Relaxed structures from a DFT study of an adatom of Al on free-standing monolayer 1T-HfS2

They can include metastable forms and reference structures, such as a clean host or a free molecule. Learned potentials proposed many of the starting structures, and made any amorphous part.

A slab (AlHf64S128, charge +1), relaxed in r2SCAN+rVV10:
193
Lattice="29.0665 0 0 -14.5333 25.1724 0 0 0 19" pbc="T T F"
S 27.246 1.051 7.213
S 1.845 1.074 7.264
S 5.464 1.065 7.328
S 19.969 1.064 7.349
S 23.583 1.073 7.278
S 0.033 4.214 7.274
S 3.651 4.21 7.337
S 25.395 4.213 7.279
S -1.819 7.35 7.326
S 1.834 7.35 7.347
S -7.272 16.772 7.349
S -3.635 16.776 7.344
S 0.004 16.778 7.348
S -9.085 19.919 7.328
S -5.45 19.926 7.334
S -1.814 19.93 7.34
S 1.82 19.928 7.346
S 5.452 19.922 7.347
S 9.086 19.909 7.343
S 12.714 19.905 7.335
S 16.344 19.907 7.329
S 10.901 23.038 7.272
S 14.526 23.038 7.263
S -10.895 23.072 7.301
S -7.261 23.079 7.326
S -3.629 23.082 7.344
S 3.63 23.08 7.346
S 7.259 23.072 7.321
S 9.091 1.062 7.356
S 12.719 1.062 7.371
S 16.346 1.062 7.37
S 7.274 4.207 7.373
S 10.905 4.207 7.392
S 14.533 4.207 7.398
S 18.161 4.205 7.389
S 21.78 4.208 7.351
S 5.46 7.346 7.381
S 9.09 7.347 7.406
S 12.718 7.347 7.418
S 16.346 7.346 7.414
S 19.973 7.343 7.392
S 23.596 7.348 7.354
S -3.641 10.489 7.354
S 0.005 10.49 7.352
S 3.645 10.488 7.375
S 7.276 10.486 7.4
S 10.904 10.486 7.419
S 14.531 10.485 7.42
S 18.158 10.484 7.405
S 21.787 10.485 7.378
S -5.457 13.628 7.36
S -1.817 13.631 7.353
S 1.824 13.631 7.362
S 5.459 13.629 7.382
S 9.09 13.627 7.4
S 12.717 13.626 7.408
S 16.343 13.624 7.398
S 19.974 13.625 7.379
S 3.639 16.775 7.36
S 7.273 16.77 7.371
S 10.902 16.77 7.38
S 14.528 16.768 7.375
S 18.16 16.767 7.361
S 0.002 23.083 7.352
Hf -1.817 3.18 8.602
Hf -14.506 25.156 8.593
Hf 10.871 25.156 8.601
Hf 1.86 3.172 8.722
Hf 23.573 3.171 8.734
Hf -12.702 22.013 8.733
Hf -9.073 22.02 8.749
Hf 9.069 22.013 8.749
Hf 12.717 21.975 8.72
Hf -10.882 25.166 8.733
Hf 10.903 -0.002 8.793
Hf 14.53 -0.002 8.802
Hf 5.471 3.146 8.794
Hf 9.092 3.148 8.812
Hf 12.716 3.147 8.828
Hf 16.341 3.148 8.826
Hf 19.961 3.147 8.814
Hf -3.637 6.312 8.757
Hf 0.004 6.312 8.753
Hf 3.644 6.312 8.804
Hf 7.273 6.297 8.83
Hf 10.902 6.295 8.848
Hf 18.16 6.297 8.843
Hf 21.789 6.312 8.817
Hf -5.452 9.45 8.798
Hf 1.819 9.45 8.793
Hf 5.456 9.446 8.825
Hf 19.977 9.446 8.832
Hf -1.817 9.451 8.778
Hf -7.268 12.589 8.811
Hf -3.634 12.592 8.793
Hf 0 12.592 8.793
Hf 3.634 12.59 8.812
Hf 7.267 12.586 8.835
Hf 18.166 12.586 8.836
Hf -9.081 15.73 8.801
Hf -5.449 15.733 8.787
Hf -1.817 15.734 8.782
Hf 1.816 15.733 8.793
Hf 5.447 15.73 8.809
Hf 9.081 15.724 8.824
Hf 12.717 15.725 8.831
Hf 16.353 15.724 8.817
Hf -10.892 18.872 8.772
Hf -7.261 18.876 8.771
Hf -3.632 18.878 8.773
Hf -0.002 18.878 8.779
Hf 3.628 18.876 8.787
Hf 7.259 18.872 8.789
Hf 10.889 18.86 8.802
Hf 14.544 18.86 8.795
Hf -5.445 22.023 8.769
Hf -1.817 22.024 8.78
Hf 1.811 22.023 8.784
Hf 5.44 22.02 8.771
Hf -7.257 25.169 8.769
Hf 3.623 25.169 8.79
Hf 7.248 25.166 8.754
Hf 14.531 6.295 8.853
Hf 9.086 9.44 8.852
Hf 12.717 9.439 8.862
Hf 16.347 9.44 8.857
Hf 10.901 12.583 8.852
Hf 14.533 12.583 8.852
S -0.054 2.063 10.133
S 25.491 2.064 10.14
S -1.815 5.192 10.147
S -12.758 24.147 10.129
S 9.128 24.147 10.145
S 12.719 24.187 10.133
S 3.605 2.087 10.186
S 7.256 2.083 10.23
S 10.894 2.086 10.249
S 18.175 2.085 10.248
S 21.831 2.089 10.204
S 1.797 5.219 10.196
S 5.436 5.232 10.242
S 23.639 5.22 10.206
S -3.625 8.373 10.216
S -0.007 8.372 10.213
S 3.62 8.385 10.246
S -5.442 11.535 10.239
S -1.817 11.53 10.226
S 1.809 11.533 10.237
S -7.261 14.691 10.237
S -3.632 14.686 10.225
S -0.004 14.685 10.227
S 3.627 14.688 10.243
S -9.083 17.843 10.219
S -5.451 17.837 10.215
S -1.819 17.833 10.215
S 1.814 17.835 10.224
S 5.449 17.84 10.233
S 9.081 17.845 10.243
S 12.719 17.849 10.241
S 16.356 17.848 10.233
S -10.91 20.994 10.189
S -7.275 20.983 10.2
S -3.638 20.976 10.211
S -0.001 20.976 10.219
S 3.639 20.982 10.219
S 7.278 20.992 10.208
S 10.912 21.007 10.193
S 14.527 21.007 10.185
S -9.102 24.124 10.188
S -5.46 24.117 10.215
S -1.82 24.115 10.23
S 1.821 24.118 10.23
S 5.468 24.124 10.21
S 14.534 2.086 10.256
S 9.076 5.232 10.267
S 12.715 5.234 10.28
S 16.355 5.234 10.278
S 19.997 5.235 10.257
S 7.256 8.386 10.273
S 10.896 8.387 10.292
S 14.536 8.388 10.295
S 18.176 8.389 10.282
S 21.814 8.388 10.255
S 5.441 11.538 10.262
S 9.077 11.541 10.284
S 12.717 11.542 10.294
S 16.356 11.543 10.286
S 19.993 11.541 10.265
S 7.261 14.692 10.261
S 10.898 14.695 10.273
S 14.538 14.697 10.27
S 18.173 14.696 10.256
Al 27.254 1.045 11.787

A slab (AlHf36S72, net moment 1 μB), relaxed in rev-vdW-DF2:
109
Lattice="21.7761 0 0 -10.888 18.8586 0 0 0 19" pbc="T T F"
S 19.962 1.049 7.193
S 1.845 1.069 7.236
S 16.301 1.065 7.233
S 0.032 4.209 7.237
S 18.117 4.21 7.234
S 7.258 16.727 7.236
S 10.887 16.728 7.235
S 5.458 1.063 7.308
S 9.073 1.06 7.32
S 12.688 1.062 7.308
S 3.65 4.203 7.302
S 7.263 4.2 7.337
S 10.884 4.2 7.337
S 14.495 4.205 7.299
S -1.814 7.342 7.282
S 1.833 7.339 7.307
S 5.454 7.334 7.336
S 12.694 7.334 7.338
S 16.312 7.34 7.308
S -3.635 10.478 7.306
S 0.005 10.478 7.306
S 3.639 10.472 7.32
S 7.265 10.469 7.337
S 10.883 10.469 7.338
S 14.507 10.471 7.322
S -5.446 13.616 7.305
S -1.814 13.621 7.311
S 1.817 13.616 7.306
S 5.449 13.603 7.309
S 9.073 13.595 7.3
S 12.697 13.6 7.307
S -7.252 16.761 7.28
S -3.626 16.768 7.306
S -0.003 16.768 7.306
S 3.624 16.759 7.284
S 9.074 7.335 7.355
Hf -1.814 3.174 8.591
Hf -10.861 18.844 8.59
Hf 7.233 18.844 8.589
Hf 1.855 3.167 8.704
Hf 16.293 3.166 8.695
Hf -3.633 6.299 8.726
Hf 0.002 6.298 8.728
Hf -1.815 9.433 8.749
Hf -9.065 15.708 8.724
Hf -5.441 15.714 8.748
Hf 1.811 15.714 8.749
Hf 5.434 15.707 8.731
Hf 9.073 15.669 8.699
Hf -7.247 18.856 8.725
Hf 3.617 18.855 8.727
Hf 7.262 -0.001 8.762
Hf 5.459 3.143 8.782
Hf 9.074 3.145 8.788
Hf 12.688 3.141 8.781
Hf 3.635 6.301 8.779
Hf 7.262 6.288 8.803
Hf 10.886 6.288 8.804
Hf 14.512 6.3 8.782
Hf -5.444 9.435 8.763
Hf 1.814 9.434 8.761
Hf 5.445 9.429 8.787
Hf 9.074 9.427 8.804
Hf 12.702 9.429 8.79
Hf -7.255 12.571 8.762
Hf -3.628 12.573 8.758
Hf -0.001 12.573 8.76
Hf 3.625 12.571 8.762
Hf 7.249 12.56 8.78
Hf 10.896 12.56 8.782
Hf -1.815 15.715 8.759
Hf -0.004 18.857 8.762
S -0.049 2.068 10.135
S 18.194 2.068 10.132
S -1.816 5.193 10.139
S -9.113 17.834 10.138
S 5.485 17.836 10.139
S 9.073 17.867 10.133
S 3.6 2.09 10.191
S 7.252 2.086 10.231
S 10.894 2.086 10.232
S 14.549 2.091 10.187
S 1.795 5.218 10.191
S 5.432 5.233 10.234
S 12.715 5.231 10.234
S 16.353 5.214 10.188
S -3.623 8.366 10.2
S -0.006 8.366 10.2
S 3.618 8.381 10.23
S 14.529 8.382 10.233
S -5.442 11.528 10.212
S -1.815 11.52 10.208
S 1.812 11.526 10.212
S 5.438 11.535 10.232
S 9.072 11.539 10.234
S 12.708 11.536 10.233
S -7.271 14.683 10.198
S -3.634 14.671 10.208
S 0.004 14.671 10.208
S 3.639 14.681 10.201
S 7.27 14.696 10.19
S 10.878 14.698 10.188
S -5.463 17.815 10.199
S -1.815 17.809 10.212
S 1.832 17.814 10.2
S 9.073 5.232 10.251
S 7.252 8.385 10.251
S 10.893 8.385 10.252
Al 19.961 1.044 11.807

A slab (AlHf64S128, net moment 1 μB), relaxed in r2SCAN+rVV10:
193
Lattice="29.0665 0 0 -14.5333 25.1724 0 0 0 19" pbc="T T F"
S 27.248 1.052 7.228
S 1.846 1.07 7.277
S 19.97 1.06 7.349
S 23.588 1.068 7.272
S 0.032 4.213 7.281
S 3.649 4.205 7.344
S 21.784 4.205 7.343
S 25.403 4.211 7.274
S 23.601 7.349 7.348
S -1.817 7.351 7.324
S 12.716 19.91 7.343
S 10.9 23.038 7.282
S 14.532 23.038 7.28
S -10.893 23.071 7.331
S 7.259 23.071 7.327
S 5.462 1.061 7.353
S 9.087 1.056 7.377
S 12.716 1.056 7.387
S 16.345 1.057 7.374
S 7.27 4.202 7.383
S 10.901 4.202 7.396
S 14.531 4.202 7.396
S 18.162 4.202 7.378
S 1.833 7.349 7.351
S 5.457 7.343 7.382
S 9.087 7.345 7.404
S 12.716 7.345 7.408
S 16.345 7.345 7.402
S 19.975 7.343 7.378
S -3.638 10.493 7.358
S 0.004 10.492 7.359
S 3.642 10.49 7.378
S 7.273 10.488 7.398
S 10.901 10.488 7.411
S 14.53 10.488 7.409
S 18.16 10.488 7.397
S 21.791 10.49 7.375
S -5.455 13.635 7.374
S -1.817 13.637 7.37
S 1.821 13.635 7.375
S 5.456 13.632 7.389
S 9.087 13.631 7.399
S 12.716 13.631 7.406
S 16.345 13.632 7.397
S 19.976 13.633 7.388
S -7.271 16.779 7.377
S -3.635 16.782 7.374
S 0.001 16.782 7.374
S 3.637 16.779 7.377
S 7.271 16.774 7.381
S 10.903 16.775 7.385
S 14.529 16.775 7.386
S 18.162 16.775 7.379
S -9.084 19.923 7.361
S -5.451 19.929 7.373
S -1.817 19.93 7.373
S 1.816 19.928 7.371
S 5.45 19.923 7.36
S 9.086 19.911 7.353
S 16.346 19.912 7.354
S -7.262 23.078 7.361
S -3.633 23.08 7.377
S -0.002 23.079 7.375
S 3.628 23.077 7.359
Hf -1.816 3.177 8.617
Hf -14.508 25.158 8.614
Hf 10.875 25.157 8.615
Hf 1.854 3.167 8.734
Hf 23.581 3.166 8.73
Hf 12.718 21.981 8.734
Hf 7.271 -0.002 8.801
Hf 10.901 0 8.82
Hf 14.532 0.001 8.818
Hf 18.162 -0.001 8.797
Hf 21.79 -0.002 8.757
Hf 5.465 3.144 8.81
Hf 9.088 3.146 8.826
Hf 12.717 3.146 8.834
Hf 16.346 3.148 8.823
Hf 19.969 3.145 8.805
Hf -3.637 6.304 8.756
Hf 0.002 6.306 8.757
Hf 3.639 6.305 8.809
Hf 7.27 6.294 8.833
Hf 10.901 6.293 8.844
Hf 14.533 6.293 8.843
Hf 18.164 6.294 8.83
Hf 21.795 6.305 8.804
Hf -5.451 9.445 8.796
Hf -1.818 9.443 8.783
Hf 1.817 9.445 8.798
Hf 5.453 9.442 8.826
Hf 9.085 9.439 8.845
Hf 16.349 9.439 8.842
Hf 19.98 9.442 8.823
Hf -7.268 12.587 8.818
Hf -3.634 12.589 8.805
Hf -0.001 12.589 8.806
Hf 3.633 12.588 8.819
Hf 7.267 12.586 8.836
Hf 10.901 12.585 8.847
Hf 14.534 12.585 8.846
Hf 18.167 12.586 8.835
Hf -9.083 15.732 8.821
Hf -5.451 15.733 8.813
Hf -1.818 15.735 8.81
Hf 1.816 15.734 8.813
Hf 5.449 15.732 8.821
Hf 9.082 15.729 8.827
Hf 12.718 15.729 8.836
Hf 16.352 15.729 8.827
Hf -10.896 18.877 8.801
Hf -7.265 18.879 8.81
Hf -3.633 18.88 8.811
Hf -0.001 18.881 8.81
Hf 3.631 18.88 8.808
Hf 7.262 18.878 8.8
Hf 10.891 18.868 8.812
Hf 14.543 18.867 8.812
Hf -12.706 22.019 8.761
Hf -9.078 22.024 8.788
Hf -5.448 22.026 8.809
Hf -1.817 22.027 8.813
Hf 1.814 22.026 8.807
Hf 5.445 22.027 8.785
Hf 9.073 22.019 8.758
Hf -10.889 25.169 8.761
Hf 12.717 9.439 8.851
S -0.056 2.065 10.155
S 3.603 2.093 10.207
S 18.18 2.09 10.248
S 21.832 2.093 10.205
S 25.488 2.066 10.151
S -1.816 5.195 10.154
S 1.796 5.219 10.209
S 19.999 5.235 10.247
S 23.637 5.219 10.206
S -3.627 8.369 10.219
S -0.007 8.37 10.218
S 21.814 8.383 10.247
S -5.444 11.529 10.244
S -1.817 11.525 10.237
S 1.811 11.53 10.245
S -3.632 14.681 10.247
S -0.001 14.681 10.247
S -9.087 17.839 10.248
S -5.452 17.833 10.25
S -1.816 17.83 10.247
S 1.819 17.833 10.249
S 5.453 17.839 10.247
S -10.915 20.994 10.224
S -7.276 20.983 10.239
S -3.636 20.978 10.249
S 0.003 20.978 10.248
S 3.644 20.984 10.238
S 7.281 20.994 10.22
S 10.912 21.008 10.208
S 14.522 21.007 10.207
S -12.76 24.148 10.157
S -9.105 24.129 10.225
S -5.459 24.122 10.247
S 1.827 24.122 10.245
S 5.472 24.129 10.221
S 9.127 24.148 10.155
S 12.717 24.189 10.156
S 7.254 2.09 10.253
S 10.896 2.093 10.265
S 14.539 2.093 10.265
S 5.436 5.236 10.251
S 9.076 5.238 10.274
S 12.717 5.239 10.278
S 16.358 5.238 10.272
S 3.62 8.384 10.251
S 7.258 8.388 10.272
S 10.897 8.389 10.285
S 14.537 8.389 10.283
S 18.176 8.387 10.271
S 5.443 11.536 10.266
S 9.079 11.539 10.28
S 12.717 11.54 10.287
S 16.355 11.539 10.278
S 19.991 11.535 10.265
S -7.264 14.685 10.256
S 3.631 14.685 10.255
S 7.264 14.691 10.266
S 10.898 14.692 10.274
S 14.536 14.692 10.275
S 18.169 14.69 10.266
S 9.083 17.845 10.254
S 12.717 17.847 10.253
S 16.35 17.845 10.255
S -1.816 24.121 10.257
Al 27.251 1.046 11.772
